Relaxed structures: amorphous B30Y26Zr24Si20 oxide

A learned potential made each cell by melting and quenching, and DFT then relaxed it at 0 K.

A cell of the glass, with its volume free (B11O62Si7Y9Zr9), relaxed in r2SCAN+rVV10:
98
Lattice="10.6777 0 0 0 10.6777 0 0 0 10.6777" pbc="T T T"
O 4.488 3.764 0.126
B 6.089 0.278 0.239
O 8.831 8.593 0.198
O 9.895 0.824 0.462
Y 3.001 1.916 0.53
O 6.932 3.432 0.528
Si 3.354 4.925 0.466
O 7.281 0.54 0.823
O 2.812 8.328 0.796
Zr 8.606 2.247 0.914
O 2.077 4.062 0.912
O 0.51 8.982 1.042
O 8.514 5.742 1.427
O 4.115 5.877 1.514
B 1.749 8.58 1.556
O 9.821 3.747 1.721
Y 6.317 5.209 1.653
O 1.872 0.668 1.752
B 9.691 5.142 1.824
Y 8.818 9.948 2.072
O 0.086 5.777 2.329
O 5.573 7.939 2.394
O 4.774 10.246 2.595
B 5.759 9.294 2.706
O 8.505 1.474 2.882
Zr 1.152 4.08 2.943
O 1.799 8.376 2.931
O 3.113 2.895 2.961
Si 1.131 0.756 3.145
O 9.183 8.153 3.347
O 6.943 9.588 3.341
Y 3.601 7.092 3.447
O 10.574 10.405 3.44
O 7.202 3.3 3.544
O 0.547 2.193 3.674
O 2.359 5.37 3.769
O 6.006 5.584 3.841
B 8.115 2.272 3.907
B 3.582 2.845 4.235
Y 7.333 7.546 4.23
Zr 4.068 0.116 4.392
O 2.119 0.357 4.414
Zr 0.212 8.41 4.365
O 4.711 2.078 4.565
O 8.299 5.348 4.627
Si 6.885 4.472 4.658
O 4.205 8.831 4.837
O 0.221 4.663 4.967
O 8.589 2.189 5.191
O 2.975 3.395 5.363
O 1.642 7.339 5.484
Si 9.631 5.461 5.584
O 4.006 6.207 5.58
Y 10.517 1.074 5.722
O 9.732 7.07 5.758
Zr 2.146 5.317 5.916
O 0.015 9.574 5.99
O 6.503 3.899 6.098
O 6.36 7.819 6.173
O 3.909 0.422 6.516
Zr 4.079 7.865 6.614
Y 4.631 2.68 6.932
O 9.031 4.702 6.944
O 6.559 1.301 7.003
B 2.785 10.592 7.09
O 2.596 9.284 7.337
B 7.325 0.232 7.381
O 8.684 0.504 7.387
Zr 8.059 2.746 7.393
O 1.75 0.848 7.469
O 10.178 2.399 7.479
O 0.451 5.515 7.538
Y 0.598 7.957 7.506
O 3.203 4.511 7.725
Si 6.699 8.151 7.732
O 2.65 6.77 7.779
O 6.807 9.759 7.834
B 9.954 5.022 8.017
O 7.965 7.388 8.321
O 5.228 7.798 8.392
B 3.028 5.629 8.453
B 2.185 1.609 8.592
O 6.111 3.28 8.636
O 3.461 1.94 8.791
Zr 10.107 1.024 9.08
O 10.647 9.702 9.093
O 9.375 4.959 9.238
O 8.463 2.187 9.432
O 1.299 1.795 9.62
O 10.594 7.255 9.652
O 3.239 5.827 9.808
Zr 8.484 6.602 10.106
Si 5.791 2.953 10.155
Si 10.385 8.691 10.348
O 5.29 1.444 10.601
O 6.513 6.462 10.61
Y 4.742 7.849 10.649
O 5.589 9.764 10.633

A cell of the glass, with its volume free (B11O62Si7Y9Zr9), relaxed in r2SCAN+rVV10:
98
Lattice="10.5773 0 0 0 10.5773 0 0 0 10.5773" pbc="T T T"
O 0.799 6.827 0.036
Y 4.527 3.722 0.11
O 7.729 7.899 0.083
O 8.298 3.439 0.204
O 10.277 8.841 0.16
O 1.773 0.13 0.273
O 5.762 1.754 0.43
O 8.97 5.685 0.391
Si 4.314 8.452 0.376
Y 8.808 10.434 0.524
B 0.866 1.101 0.623
O 2.256 3.881 0.646
O 6.251 5.673 0.599
O 4.533 10.05 0.65
Si 7.655 6.473 0.888
Y 1.487 8.606 1.422
Si 5 0.801 1.511
O 4.289 7.539 1.695
Si 8.275 3.059 1.794
O 1.124 1.693 1.91
O 8.164 1.482 2.017
O 4.208 4.552 2.147
O 3.846 1.749 2.168
O 9.695 3.623 2.336
O 7.553 6.74 2.488
O 8.627 9.612 2.516
Zr 2.477 3.322 2.561
O 7.022 3.793 2.598
Zr 5.458 6.027 2.567
O 5.676 0.151 2.851
O 0.837 10.101 2.856
B 1.3 0.763 2.976
O 0.793 7.358 3.09
B 10.176 4.228 3.475
Zr 7.583 0.29 3.689
O 0.958 4.222 3.689
B 6.364 3.412 3.771
Y 9.334 8.03 3.907
O 1.948 1.29 4.053
B 1.523 7.331 4.235
O 6.356 2.186 4.289
O 5.688 4.505 4.342
O 9.268 4.806 4.316
O 5.443 7.364 4.256
O 2.761 8.006 4.329
O 3.532 3.348 4.544
Y 4.233 1.185 4.673
O 3.597 5.656 4.662
O 7.636 9.177 4.813
B 4.344 4.431 4.992
Si 4.003 7.21 5.024
O 8.863 1.13 5.065
O 1.087 6.584 5.291
O 0.015 8.971 5.496
O 5.23 9.759 5.833
O 8.823 7.101 5.937
Y 0.827 0.339 6.007
Y 1.761 4.594 6.017
Zr 6.659 7.984 6.011
Zr 8.52 5.05 6.14
O 0.737 2.676 6.196
O 3.042 10.518 6.205
O 4.353 4.455 6.507
Si 8.401 1.421 6.604
O 6.717 5.863 6.602
O 4.403 7.415 6.572
B 4.218 10.005 6.707
O 4.696 2.101 6.785
O 8.451 3.058 6.959
Zr 0.216 7.523 7.01
O 7.065 0.781 7.12
O 10.25 4.953 7.092
B 4.857 3.35 7.234
O 9.693 0.96 7.515
O 1.782 6.249 7.814
O 1.22 9.19 7.827
Zr 10.436 2.864 7.934
O 6.968 8.078 7.992
Y 5.13 6.077 8.147
O 4.363 10.011 8.11
O 1.538 1.331 8.302
O 2.026 3.582 8.341
O 5.466 3.658 8.445
Y 5.714 1.179 8.713
B 2.45 2.305 8.68
O 9.858 7.447 8.812
Zr 2.448 10.116 8.965
O 3.542 1.937 9.38
Si 6.84 8.595 9.485
Zr 1.76 5.334 9.617
O 10.309 4.204 9.674
O 3.743 5.507 9.697
O 7.067 10.161 9.726
O 5.353 7.968 9.81
B 10.429 7.671 10.01
O 2.879 8.451 10.207
O 10.316 1.353 10.54
B 9.234 4.436 10.457

A cell of the glass, with its volume free (B10O62Si8Y10Zr8), relaxed in r2SCAN+rVV10:
98
Lattice="10.7444 0 0 0 10.7444 0 0 0 10.7444" pbc="T T T"
Si 1.365 10.172 0.112
O 0.983 3.875 0.66
O 0.482 7.459 0.702
O 3.557 1.631 0.796
O 5.547 0.329 0.916
Y 3.155 3.866 0.853
Zr 2.523 7.257 0.872
O 8.523 9.042 0.904
O 4.575 7.911 0.993
Y 7.563 5.085 1.221
O 8.47 0.7 1.329
O 9.612 4.601 1.299
B 5.051 6.595 1.29
B 4.657 1.184 1.472
O 6.636 3.023 1.539
O 3.872 5.793 1.61
B 8.773 10.149 1.669
O 1.159 10.331 1.682
Si 0.206 4.119 2.126
O 6.109 6.446 2.221
O 5.001 1.759 2.718
B 6.295 2.35 2.671
O 2.485 3.384 2.793
O 2.336 7.995 2.792
O 9.407 9.999 2.913
O 10.458 2.898 3.047
O 0.813 5.37 3.02
O 8.544 6.241 3.391
Zr 0.625 9.439 3.362
Y 9.212 1.397 3.701
O 7.019 2.171 3.802
B 2.425 3.162 4.096
Y 6.633 7.287 4.083
Si 2.868 7.676 4.292
B 1.152 5.305 4.423
O 0.632 0.308 4.503
O 5.013 4.038 4.542
O 10.517 7.918 4.471
O 6.636 9.367 4.508
Si 9.546 6.612 4.585
O 3.065 2.058 4.675
O 4.381 7.596 4.822
O 1.666 4.015 4.938
O 2.041 6.4 4.893
O 2.186 9.031 4.967
Zr 5.141 2.091 5.214
O 10.573 5.468 5.224
B 5.885 4.512 5.468
O 4.504 10.713 5.553
O 6.146 5.823 5.709
Zr 2.25 0.415 5.802
O 8.558 7.072 5.83
Si 5.986 10.046 5.778
O 9.11 2.081 5.907
O 6.823 0.704 6.094
O 6.442 3.534 6.3
Y 0.894 8.029 6.635
Y 0.02 3.56 6.651
O 1.252 1.789 6.811
Si 8.25 1.086 6.881
O 4.217 2.268 7.025
Y 4.68 6.877 6.981
O 6.157 9.044 7.114
O 1.54 9.955 7.294
O 9.125 10.573 7.32
O 2.537 6.941 7.647
O 8.965 4.724 7.686
Zr 8.545 6.72 7.807
O 3.651 4.709 7.937
O 7.717 1.854 8.216
O 10.259 7.62 8.249
Zr 7.224 3.811 8.262
O 0.886 4.918 8.334
Y 0.204 0.617 8.372
Si 4.096 3.122 8.368
O 6.491 5.889 8.41
B 6.921 9.302 8.366
Si 2.338 5.584 8.538
O 7.758 8.328 8.795
O 10.316 2.662 8.854
O 4.985 7.541 9.073
O 5.484 3.231 9.222
O 6.602 10.332 9.159
O 3.964 0.565 9.346
O 2.962 2.757 9.489
B 5.757 6.489 9.471
Zr 10.136 4.273 9.947
B 3.093 1.355 10.033
O 8.949 6.159 9.998
O 10.742 9.828 10.036
O 8.068 3.635 10.125
O 2.6 5.792 10.114
O 1.725 0.849 10.151
Y 4.754 9.533 10.219
Zr 9.709 8.041 10.367
Y 7.132 1.46 10.475
O 2.546 9.077 10.58
O 5.787 5.959 10.714

A cell of the glass, with its volume free (B11O62Si7Y9Zr9), relaxed in r2SCAN+rVV10:
98
Lattice="10.7684 0 0 0 10.7684 0 0 0 10.7684" pbc="T T T"
O 4.353 3.648 0.056
O 5.456 8.5 0.197
O 9.537 0.35 0.353
O 1.951 2.855 0.491
O 9.047 3.103 0.641
O 2.599 5.482 0.794
Y 0.896 9.538 0.816
O 8.953 6.145 0.929
Y 5.208 10.646 0.991
O 1.843 7.698 1.183
Y 7.536 7.921 1.371
O 6.117 6.213 1.531
O 7.261 10.13 1.529
B 2.108 6.47 1.608
Zr 5.587 4.21 1.687
Si 8.814 10.522 1.674
O 0.175 2.193 2.027
O 9.643 9.171 2.037
B 9.15 5.956 2.295
Zr 2.166 2.023 2.533
O 7.07 3.343 2.615
O 3.828 3.456 2.578
O 4.128 0.803 2.688
Zr 9.11 3.07 2.657
O 1.516 0.016 2.785
O 9.82 4.902 2.831
B 5.551 6.659 2.767
O 8.75 0.856 2.892
O 1.997 6.069 2.965
O 8.57 6.89 3.11
O 4.759 5.673 3.256
O 5.876 7.851 3.282
O 1.2 8.145 3.912
B 9.479 0.821 4.094
B 1.873 6.978 4.058
Si 4.515 0.535 4.242
O 2.036 2.907 4.304
Zr 3.32 4.575 4.354
Y 9.664 8.136 4.485
O 5.747 10.369 4.493
O 9.983 10.408 4.502
O 9.65 2.056 4.63
Zr 1.291 10.168 4.816
O 4.721 2.024 4.977
O 3.183 0.129 5.087
O 5.648 4.118 5.102
O 2.505 6.455 5.145
B 5.851 2.776 5.166
O 7.027 2.225 5.522
Y 5.732 8.516 5.585
O 7.984 8.501 5.869
O 10.05 6.537 5.955
O 7.637 5.494 6.099
O 0.905 0.922 6.151
O 5.24 6.398 6.234
O 0.507 8.884 6.235
O 3.302 4.192 6.317
Si 6.12 5.071 6.393
Y 2.787 2.027 6.537
B 7.259 1.51 6.675
O 3.822 8.585 6.747
O 8.405 0.783 6.797
O 9.543 3.94 6.816
Si 9.11 5.489 6.76
Zr 10.116 2.027 6.855
B 7.912 8.956 7.151
Y 3.346 6.273 7.389
O 1.108 2.954 7.667
O 1.072 5.724 7.706
Zr 0.181 7.614 7.686
B 2.935 9.039 7.655
O 6.772 9.439 7.661
O 6.464 1.624 7.777
O 5.843 4.285 7.773
O 9.1 8.913 7.967
O 2.826 10.378 8
O 9.129 6.127 8.274
O 2.126 8.08 8.251
Si 1.108 4.333 8.502
O 3.576 1.803 8.868
O 9.547 1.786 8.866
Y 7.834 0.284 9.109
O 2.61 4.479 9.18
Zr 5.529 2.846 9.266
O 4.57 6.87 9.263
Si 2.76 0.47 9.414
B 9.224 8.637 9.392
O 0.055 4.136 9.72
O 10.515 8.36 9.706
O 1.201 0.592 9.936
Y 8.673 4.793 10.047
B 4.977 7.692 10.105
O 8.153 8.833 10.145
O 6.157 1.167 10.307
O 6.689 3.996 10.469
Zr 10.69 2.159 10.64
O 3.356 10.43 10.679
Si 2.82 4.122 10.762

A cell of the glass, with its volume free (B12O65Si7Y10Zr9), relaxed in r2SCAN+rVV10:
103
Lattice="10.88 0 0 0 10.88 0 0 0 10.88" pbc="T T T"
O 5.379 3.297 0.019
B 7.185 6.499 0.013
Y 2.881 3.333 0.083
O 4.489 5.581 0.051
Zr 8.446 9.474 0.085
Si 0.937 9.399 0.159
O 0.646 2.967 0.345
O 6.404 10.223 0.3
B 3.625 0.652 0.563
O 1.724 8.041 0.577
Si 5.115 9.323 0.744
O 7.482 1.924 0.85
O 2.7 1.423 1.167
B 10.663 3.312 1.178
O 7.134 5.936 1.278
O 3.977 10.398 1.308
O 8.75 0.055 1.614
O 9.111 8.303 1.628
O 0.601 10.128 1.571
Zr 5.334 4.62 1.709
Y 9.512 6.076 1.677
B 8.152 1.271 1.791
O 9.732 3.719 1.945
O 3.457 4.108 2.032
O 5.236 8.328 2.05
O 0.738 5.887 2.082
Y 2.176 0.075 2.899
O 5.658 2.941 2.982
O 8.178 1.828 3.094
B 1.051 6.606 3.123
Y 9.872 9.674 3.074
O 0.27 1.561 3.485
Si 4.933 8.841 3.564
O 5.008 5.484 3.675
O 2.203 6.858 3.779
O 10.778 7.407 3.779
O 3.425 9.351 3.831
O 6.111 9.926 3.783
B 1.3 2.366 3.906
Si 6.86 2.431 3.872
O 9.391 5.509 3.964
O 2.584 1.848 4.084
O 1.116 3.715 4.092
Y 3.417 3.875 4.343
Y 9.797 3.344 4.376
B 9.69 6.735 4.41
O 0.69 9.885 4.537
B 4.743 6.342 4.662
O 5.229 7.661 4.682
O 8.508 10.358 4.772
O 7.489 3.474 4.915
O 6.479 1.26 4.97
Si 6.929 10.575 5.012
O 8.893 7.514 5.194
Zr 1.841 8.332 5.193
O 4.014 6.037 5.794
O 10.675 1.986 6.207
Y 10.216 10.726 6.238
O 4.754 2.744 6.262
O 1.033 6.973 6.403
O 6.231 10.039 6.376
O 2.408 3.609 6.458
O 3.305 8.812 6.487
Zr 6.787 2.707 6.836
O 9.109 3.585 6.839
Si 8.432 7.674 6.767
O 6.858 7.549 6.955
Zr 4.932 7.728 7.086
O 8.328 1.009 7.195
B 9.906 2.518 7.181
Si 3.441 2.619 7.24
O 9.175 9.028 7.281
O 0.962 9.713 7.285
O 6.433 4.607 7.383
Y 2.312 5.524 7.469
O 2.947 1.104 7.557
B 5.687 10.557 7.552
O 9.151 6.563 7.686
O 5.879 0.932 8.012
Y 0.029 7.883 8.243
O 4.886 9.633 8.195
Zr 2.712 10.092 8.208
O 0.317 5.048 8.44
O 4.336 6.322 8.433
B 8.776 1.111 8.509
O 9.854 2.043 8.55
O 3.715 3.481 8.656
Y 8.842 4.701 8.7
O 2.183 7.741 8.758
O 7.108 2.929 8.972
Zr 5.487 4.626 9.171
O 8.292 0.374 9.554
B 0.497 5.232 9.789
O 7.154 5.611 9.836
O 1.875 10.274 10.028
Zr 6.306 1.453 10.169
O 1.825 5.277 10.196
O 10.411 9.079 10.196
O 4.275 0.994 10.307
Zr 3.091 7.042 10.399
O 10.214 5.488 10.496
O 4.487 8.457 10.456
O 7.442 7.793 10.563

A cell of the glass, with its volume free (B10O64Si8Y10Zr9), relaxed in r2SCAN+rVV10:
101
Lattice="10.9365 0 0 0 10.9365 0 0 0 10.9365" pbc="T T T"
O 1.028 6.128 0.098
B 5.516 4.311 0.224
O 6.247 8.106 0.263
B 6.393 9.453 0.348
O 3.179 8.252 0.607
O 1.389 10.635 0.612
Zr 8.691 7.831 0.679
O 2.999 1.493 0.834
O 1.35 3.172 0.831
Zr 10.695 4.645 0.906
O 9.009 5.809 0.908
O 5.532 10.381 0.881
O 6.568 4.257 1.1
B 2.624 2.866 1.244
B 2.385 0.312 1.303
O 10.291 8.738 1.282
O 3.502 3.592 1.868
B 3.13 8.212 1.965
O 9.643 3.523 2.352
O 10.718 1.013 2.507
O 1.83 7.918 2.503
O 2.806 10.743 2.483
Zr 7.655 5.206 2.583
O 8.047 7.432 2.554
O 0.746 5.4 2.673
O 4.168 8.502 2.763
Y 0.505 9.96 2.839
Zr 4.929 10.511 2.872
O 5.6 1.45 3.197
Si 9.763 2.085 3.202
O 5.941 5.884 3.17
O 8.263 1.444 3.389
Si 1.757 6.481 3.395
O 3.298 6.096 3.544
Y 4.444 4.192 3.68
O 6.403 9.477 3.7
Si 6.891 1.988 4.051
O 6.835 3.615 4.089
O 9.962 9.193 4.184
O 8.926 5.318 4.349
Zr 8.052 8.546 4.269
Zr 10.814 4.563 4.506
Y 5.013 7.348 4.518
O 10.321 2.593 4.643
O 2.098 3.804 4.607
O 0.978 6.593 4.803
O 4.165 10.409 4.877
O 1.491 9.897 5
O 3.959 2.556 5.389
B 2.586 2.879 5.429
O 7.133 7.295 5.457
O 6.645 1.413 5.571
O 5.126 5.376 5.604
Si 2.944 9.606 5.616
O 3.241 8.054 5.866
O 8.323 9.854 6.037
Y 7.421 5.158 6.086
Y 10.553 9.715 6.19
Zr 4.886 0.966 6.302
O 1.864 2.053 6.263
O 0.074 4.78 6.453
B 4.685 5.024 6.894
Y 1.74 6.386 6.912
O 3.164 10.46 7.054
B 0.975 1.762 7.21
O 3.391 5.082 7.211
O 10.475 7.843 7.211
O 5.918 9.798 7.283
O 0.724 0.371 7.407
Si 7.562 9.701 7.436
O 8.373 3.459 7.451
O 5.765 4.622 7.669
O 8.838 5.908 8.02
O 5.173 1.586 8.107
O 0.419 2.532 8.149
Zr 10.086 4.196 8.169
O 7.957 8.31 8.15
Si 2.046 10.646 8.249
Si 9.327 7.422 8.285
O 5.111 7.73 8.279
B 5.189 9.086 8.312
O 8.133 10.852 8.416
Y 6.693 3.03 8.777
O 0.792 5.459 8.766
O 1.452 9.278 8.752
O 2.495 0.86 9.253
O 2.553 6.857 9.376
O 4.711 9.752 9.388
B 1.508 6.038 9.748
O 9.848 7.703 9.81
Si 8.194 0.253 10.03
Y 4.679 1.001 10.198
O 7.025 1.327 10.229
O 10.151 3.617 10.194
Zr 4.483 7.306 10.17
Y 0.528 1.669 10.31
O 9.702 0.548 10.385
O 5.127 3.215 10.421
Y 0.989 8.469 10.707
O 4.964 5.556 10.809
O 7.72 9.831 10.919
